Relaxed surfaces of SiGdLi2NO3 (Cm)

Miller indices refer to the conventional cell with roughly a = 7.0 Å, b = 7.0 Å, c = 4.8 Å, beta = 137.7°. A slab's termination, or an adsorbate's site, needn't be the most stable one. Unless it was free, the lattice is the bulk crystal's, which may come from another functional.

A (001) slab (8 Gd, 16 Li, 8 N, 24 O and 8 Si atoms), relaxed in r2SCAN with the first 20 atoms held:
64
Lattice="5.0959 0 0 -0.0994 10.1914 0 0 0 28.1187" pbc="T T F"
Gd 4.95 0.144 12.519
Si 2.428 2.642 12.49
Gd 4.901 5.24 12.519
Si 2.379 7.737 12.49
O 1.379 1.776 13.455
O 3.284 3.699 13.455
O 1.33 6.872 13.455
O 3.234 8.795 13.455
Li 2.365 0.201 14.059
Li 4.868 2.729 14.059
Li 2.315 5.297 14.059
Li 4.819 7.825 14.059
O 3.894 1.191 14.733
O 3.844 6.286 14.733
N 0.741 4.313 14.801
N 0.691 9.409 14.801
Si 4.868 0.225 15.675
Gd 2.245 2.823 15.704
Si 4.819 5.321 15.675
Gd 2.195 7.919 15.704
Li -0.011 2.431 7.586
Li -0.061 7.527 7.586
O 4.152 1.094 8.452
N 0.875 3.823 8.535
O 4.103 6.19 8.452
N 0.826 8.918 8.535
Si 5.033 5.047 9.242
Si 4.984 10.143 9.242
Gd 2.504 2.564 9.453
Gd 2.455 7.66 9.453
O 0.924 0.947 10.257
O 3.983 4.243 10.306
O 0.875 6.043 10.257
O 3.934 9.338 10.306
Li 5.037 2.623 10.716
Li 4.988 7.719 10.716
Li 2.471 0.052 10.862
Li 2.422 5.147 10.862
O 1.443 3.592 11.574
O 1.393 8.688 11.574
N 3.464 1.638 11.656
N 3.414 6.733 11.656
O 0.621 1.265 16.678
O 3.771 4.482 16.676
O 0.572 6.361 16.678
O 3.721 9.578 16.676
Li 2.199 0.305 17.319
Li 4.761 2.901 17.279
Li 2.15 5.401 17.319
Li 4.711 7.997 17.279
O 1.166 3.829 17.987
O 1.116 8.925 17.987
N 3.211 1.931 18.076
N 3.161 7.026 18.076
Gd 4.682 0.426 18.736
Gd 4.632 5.522 18.736
Si 2.165 2.916 18.98
Si 2.115 8.012 18.98
O 1.157 1.876 19.839
O 2.962 4.136 19.822
O 1.107 6.972 19.839
O 2.913 9.232 19.822
Li 2.169 0.506 20.502
Li 2.119 5.602 20.502

A (001) slab (8 Gd, 16 Li, 8 N, 24 O and 8 Si atoms), relaxed in r2SCAN with the first 24 atoms held:
64
Lattice="5.0959 0 0 -0.0994 10.1914 0 0 0 27.5139" pbc="T T F"
O 1.454 3.607 11.549
O 1.404 8.703 11.549
N 3.446 1.634 11.616
N 3.397 6.729 11.616
Gd 4.95 0.144 12.519
Si 2.428 2.642 12.49
Gd 4.901 5.24 12.519
Si 2.379 7.737 12.49
O 1.379 1.776 13.455
O 3.284 3.699 13.455
O 1.33 6.872 13.455
O 3.234 8.795 13.455
Li 2.365 0.201 14.059
Li 4.868 2.729 14.059
Li 2.315 5.297 14.059
Li 4.819 7.825 14.059
O 3.894 1.191 14.733
O 3.844 6.286 14.733
N 0.741 4.313 14.801
N 0.691 9.409 14.801
Si 4.868 0.225 15.675
Gd 2.245 2.823 15.704
Si 4.819 5.321 15.675
Gd 2.195 7.919 15.704
Li 0.059 2.489 7.467
Li 2.532 5.054 7.468
Li 0.009 7.585 7.467
Li 2.482 10.15 7.468
O 4.082 1.007 8.302
O 4.032 6.103 8.302
N 1.059 3.997 8.366
N 1.009 9.093 8.366
Si -0.016 5.066 9.144
Si -0.066 10.161 9.144
Gd 2.527 2.544 9.493
Gd 2.477 7.639 9.493
O 0.895 1.014 10.141
O 4.041 4.191 10.136
O 0.845 6.11 10.141
O 3.992 9.287 10.136
Li 2.472 0.038 10.858
Li 5.032 2.624 10.858
Li 2.422 5.134 10.858
Li 4.982 7.72 10.858
O 0.636 1.29 16.597
O 3.764 4.445 16.597
O 0.586 6.385 16.597
O 3.715 9.54 16.597
Li 2.211 0.282 17.347
Li 2.161 5.378 17.347
Li 4.79 2.883 17.35
Li 4.74 7.979 17.35
N 3.172 1.905 17.914
O 1.19 3.871 17.854
N 3.123 7.001 17.914
O 1.14 8.967 17.854
Gd 4.704 0.391 18.888
Si 2.156 2.92 18.877
Gd 4.655 5.486 18.888
Si 2.107 8.016 18.877
O 1.066 1.934 19.59
O 3.121 4.021 19.597
O 1.016 7.03 19.59
O 3.072 9.117 19.597
